Relaxed structures from a DFT study of MoF3 adsorbed on Si-terminated Mo5Si3(110)

They can include metastable forms and reference structures, such as a clean host or a free molecule. Learned potentials proposed many of the starting structures, and made any amorphous part.

A slab (F3Mo31Si24), relaxed in rev-vdW-DF2 with the first 21 atoms held:
58
Lattice="10.0396 0 0 -0.743 10.012 0 0 0 22.5" pbc="T T F"
Si 9.141 0.834 6
Si 7.344 2.503 6
Si 5.547 4.172 6
Si 3.75 5.84 6
Si 1.953 7.509 6
Si 0.156 9.178 6
Mo 6.842 0.161 7.01
Mo 1.4 1.508 7.01
Mo 3.248 3.498 7.01
Mo 7.846 4.845 7.01
Mo -0.346 6.835 7.01
Mo 4.251 8.183 7.01
Si 4.121 0.834 7.129
Si 0.527 4.172 7.129
Si 6.973 7.509 7.129
Mo 8.93 2.409 8.058
Mo 5.758 2.597 8.058
Mo 5.335 5.746 8.058
Mo 2.164 5.935 8.058
Mo 1.741 9.083 8.058
Mo 8.61 9.272 8.058
Mo 5.005 0.011 9.443
Si 0.783 0.843 9.353
Si 7.471 0.813 9.394
Mo 3.242 1.657 9.425
Mo 1.413 3.356 9.425
Si 3.868 4.165 9.381
Si 7.206 4.166 9.368
Mo -0.36 4.992 9.443
Mo 7.858 6.683 9.433
Si 0.258 7.51 9.394
Si 3.622 7.495 9.368
Mo 6.083 8.331 9.433
Mo 8.949 2.438 10.707
Mo 5.772 2.517 10.736
Mo 5.322 5.732 10.726
Mo 2.083 5.942 10.736
Mo 1.769 9.105 10.707
Mo 8.643 9.308 10.703
Mo 1.441 1.552 11.697
Mo 3.281 3.533 11.744
Mo 7.846 4.794 11.705
Mo 4.2 8.179 11.705
Mo 6.808 0.094 11.849
Si 4.101 0.85 11.849
Si 0.544 4.153 11.849
Mo -0.41 6.795 11.848
Si 6.938 7.472 11.753
Si 9.261 0.925 12.821
Si 7.383 2.515 12.781
Si 5.556 4.152 12.759
Si 3.73 5.847 12.759
Si 1.961 7.548 12.781
Si 0.238 9.304 12.821
Mo 7.987 8.602 13.673
F 9.139 6.86 13.911
F 6.165 9.621 13.912
F 7.675 8.265 15.495

A slab (F3Mo31Si24), relaxed in rev-vdW-DF2 with the first 21 atoms held:
58
Lattice="10.0396 0 0 -0.743 10.012 0 0 0 22.5" pbc="T T F"
Si 9.141 0.834 6
Si 7.344 2.503 6
Si 5.547 4.172 6
Si 3.75 5.84 6
Si 1.953 7.509 6
Si 0.156 9.178 6
Mo 6.842 0.161 7.01
Mo 1.4 1.508 7.01
Mo 3.248 3.498 7.01
Mo 7.846 4.845 7.01
Mo -0.346 6.835 7.01
Mo 4.251 8.183 7.01
Si 4.121 0.834 7.129
Si 0.527 4.172 7.129
Si 6.973 7.509 7.129
Mo 8.93 2.409 8.058
Mo 5.758 2.597 8.058
Mo 5.335 5.746 8.058
Mo 2.164 5.935 8.058
Mo 1.741 9.083 8.058
Mo 8.61 9.272 8.058
Si 0.779 0.838 9.37
Si 7.466 0.818 9.395
Mo 3.243 1.65 9.419
Mo 1.408 3.348 9.428
Si 3.877 4.164 9.377
Si 7.215 4.159 9.375
Mo -0.353 4.98 9.429
Mo 7.864 6.67 9.398
Si 0.28 7.512 9.39
Si 3.627 7.497 9.384
Mo 4.258 10.008 9.434
Mo 6.084 8.322 9.457
Mo 8.916 2.417 10.749
Mo 5.763 2.541 10.729
Mo 5.335 5.741 10.745
Mo 2.134 5.92 10.729
Mo 8.605 9.297 10.7
Mo 1.782 9.077 10.759
Mo 1.415 1.505 11.725
Mo 3.245 3.49 11.727
Mo 7.874 4.809 11.723
Mo -0.358 6.796 11.75
Si 7.069 7.368 11.749
Si 4.075 0.871 11.811
Mo 4.245 8.202 11.781
Mo 6.786 0.124 11.852
Si 0.531 4.151 11.852
Si 9.197 0.904 12.806
Si 7.314 2.512 12.803
Si 5.539 4.151 12.756
Si 3.742 5.812 12.764
Si 1.939 7.436 12.778
Si 0.169 9.211 12.78
F 5.529 8.988 13.583
Mo 7.732 8.741 13.673
F -0.188 8.92 14.453
F 7.336 8.541 15.495
